Relaxed structures from a DFT study of Si on Al's site in Al2O3 (R-3c)

They can include metastable forms, forms that only their symmetry keeps from distorting, and reference structures, such as a clean host or a free molecule. Many lattices were held, and may come from another functional. Learned potentials proposed many of the starting structures, and made any amorphous part.

A supercell with the defect (75 Al, 114 O and 1 Si atoms, net moment 1 μB), relaxed in HSE06:
190
Lattice="4.7596 10.9917 -4.3321 7.1393 -9.6178 -4.3321 -11.8989 -1.374 -4.3321" pbc="T T T"
Al 0.001 0 -10.961
Al -0.008 -2.765 -10.618
Al -2.39 1.39 -10.619
Al 2.4 1.374 -10.618
O -0.817 -1.347 -9.861
O 1.577 -0.036 -9.862
O -0.757 1.383 -9.864
O -0.929 -4.138 -9.754
O 4.05 1.264 -9.754
O -3.118 2.874 -9.755
O -3.111 -5.393 -9.749
O -3.125 -2.882 -9.749
O 1.64 -2.855 -9.735
O 4.06 -1.266 -9.749
O -3.291 0.007 -9.734
O 6.227 0.001 -9.749
O 1.653 2.847 -9.734
O -0.933 4.148 -9.749
O -3.114 5.392 -9.749
Al -2.371 -1.401 -8.954
Al 2.4 -1.354 -8.954
Al -0.027 2.754 -8.954
Al -4.762 -5.501 -8.91
Al -0.004 -5.497 -8.907
Al 7.146 -1.374 -8.91
Al 4.763 2.744 -8.907
Al -4.757 2.752 -8.907
Al -2.382 6.875 -8.909
Al -4.761 -8.257 -8.413
Al -2.38 -4.128 -8.431
Al 2.37 -4.111 -8.424
Al -4.744 0.004 -8.424
Al 4.766 0.002 -8.431
Al 9.532 0.005 -8.413
Al -2.384 4.125 -8.431
Al 2.376 4.107 -8.423
Al -4.769 8.252 -8.413
Si 0.001 0 -8.155
O -3.824 -9.621 -7.594
O -6.439 -8.324 -7.628
O -1.644 -8.347 -7.582
O -4.035 -6.76 -7.578
O 0.729 -6.755 -7.582
O -6.218 -5.488 -7.586
O -1.459 -5.497 -7.577
O 3.297 -5.486 -7.582
O -4.028 -4.233 -7.582
O 0.722 -4.228 -7.576
O 5.482 -4.229 -7.585
O -6.402 -2.633 -7.585
O -1.648 -2.629 -7.58
O 3.087 -2.616 -7.58
O 7.862 -2.642 -7.586
O -3.808 -1.365 -7.58
O 5.68 -1.373 -7.582
O 10.429 -1.414 -7.626
O -6.398 -0.111 -7.582
O 3.101 -0.113 -7.581
O 7.873 -0.115 -7.578
O -4.021 1.489 -7.576
O 5.491 1.483 -7.577
O 10.245 1.498 -7.594
O -6.213 2.747 -7.582
O -1.452 2.741 -7.581
O 3.301 2.738 -7.576
O 8.052 2.749 -7.582
O -4.029 4.013 -7.577
O 0.724 3.981 -7.58
O 5.487 4.008 -7.581
O -6.406 5.598 -7.582
O -1.651 5.605 -7.582
O 3.104 5.597 -7.582
O -3.835 6.875 -7.578
O 0.922 6.861 -7.585
O -6.419 8.122 -7.594
O -1.642 8.129 -7.586
O -3.989 9.738 -7.627
O 0.882 -1.341 -7.509
O -1.601 -0.093 -7.508
O 0.722 1.434 -7.507
Al -7.144 -6.861 -6.749
Al -2.385 -6.872 -6.737
Al 2.38 -6.866 -6.739
Al -0.022 -2.782 -6.701
Al 9.515 -2.757 -6.749
Al -4.756 -2.746 -6.743
Al 4.757 -2.747 -6.743
Al -7.135 1.372 -6.738
Al -2.397 1.411 -6.701
Al 2.422 1.371 -6.701
Al 7.145 1.369 -6.738
Al -4.757 5.502 -6.738
Al 0.001 5.492 -6.743
Al 4.757 5.493 -6.738
Al -2.369 9.618 -6.749
Al 2.383 -9.615 -6.256
Al -4.761 -5.488 -6.263
Al -0.003 -5.509 -6.257
Al 4.759 -5.495 -6.253
Al -7.136 -1.373 -6.253
Al 7.134 -1.38 -6.263
Al -9.517 2.744 -6.256
Al -4.769 2.757 -6.257
Al 4.773 2.751 -6.257
Al -2.371 6.868 -6.263
Al 2.38 6.867 -6.253
Al 7.136 6.871 -6.256
Al -2.392 -1.387 -6.234
Al 2.399 -1.379 -6.234
Al -0.004 2.765 -6.234
O 4.03 -9.729 -5.419
O 1.65 -8.13 -5.416
O 6.411 -8.128 -5.423
O -0.925 -6.875 -5.412
O 3.829 -6.87 -5.424
O -3.113 -5.615 -5.413
O 1.646 -5.607 -5.415
O 6.412 -5.603 -5.423
O -5.488 -4.005 -5.419
O -0.733 -4.02 -5.409
O 4.025 -4.005 -5.421
O -8.057 -2.751 -5.423
O -3.302 -2.757 -5.411
O 1.453 -2.75 -5.41
O 6.213 -2.751 -5.419
O -10.243 -1.488 -5.423
O -5.48 -1.483 -5.421
O -0.737 -1.49 -5.396
O 4.04 -1.482 -5.412
O -7.863 0.119 -5.424
O -3.107 0.117 -5.41
O 1.66 0.106 -5.396
O 6.421 0.111 -5.413
O -10.439 1.375 -5.419
O -5.677 1.378 -5.415
O -0.921 1.384 -5.396
O 3.849 1.374 -5.409
O -7.865 2.636 -5.416
O -3.113 2.645 -5.409
O 1.656 2.632 -5.41
O 6.418 2.636 -5.412
O -5.49 4.239 -5.412
O -0.736 4.238 -5.412
O 4.033 4.228 -5.415
O -3.305 5.504 -5.413
O 1.457 5.488 -5.421
O 6.216 5.493 -5.416
O -0.723 6.755 -5.419
O 4.035 6.75 -5.424
O 1.647 8.354 -5.423
O 6.412 8.353 -5.419
O 3.834 9.615 -5.423
Al 4.764 -8.245 -4.577
Al -2.383 -4.136 -4.564
Al 2.378 -4.124 -4.569
Al -9.521 -0.003 -4.577
Al -4.759 0.003 -4.569
Al 4.774 0.003 -4.564
Al -2.389 4.132 -4.564
Al 2.384 4.121 -4.569
Al 4.759 8.247 -4.577
Al 0.001 0 -4.544
Al 2.379 -6.87 -4.094
Al -4.757 -2.75 -4.093
Al -0.002 -2.748 -4.071
Al 4.761 -2.746 -4.093
Al -7.138 1.375 -4.094
Al -2.378 1.376 -4.071
Al 2.382 1.372 -4.071
Al -0.002 5.495 -4.093
Al 4.761 5.494 -4.094
O 3.101 -5.378 -3.254
O 3.108 -2.857 -3.254
O -4.027 -1.263 -3.254
O -6.207 0.004 -3.254
O 0.922 4.119 -3.254
O 3.108 5.374 -3.254
O 0.919 -4.124 -3.248
O -1.654 -2.867 -3.246
O 0.73 -1.263 -3.243
O -1.457 0 -3.243
O 3.31 0 -3.246
O -4.03 1.266 -3.248
O 0.73 1.262 -3.243
O -1.654 2.866 -3.246
O 3.113 2.857 -3.248
Al -2.382 -1.377 -2.399
Al 2.385 -1.375 -2.399
Al 0 2.752 -2.399
Al 0.001 0 -1.909
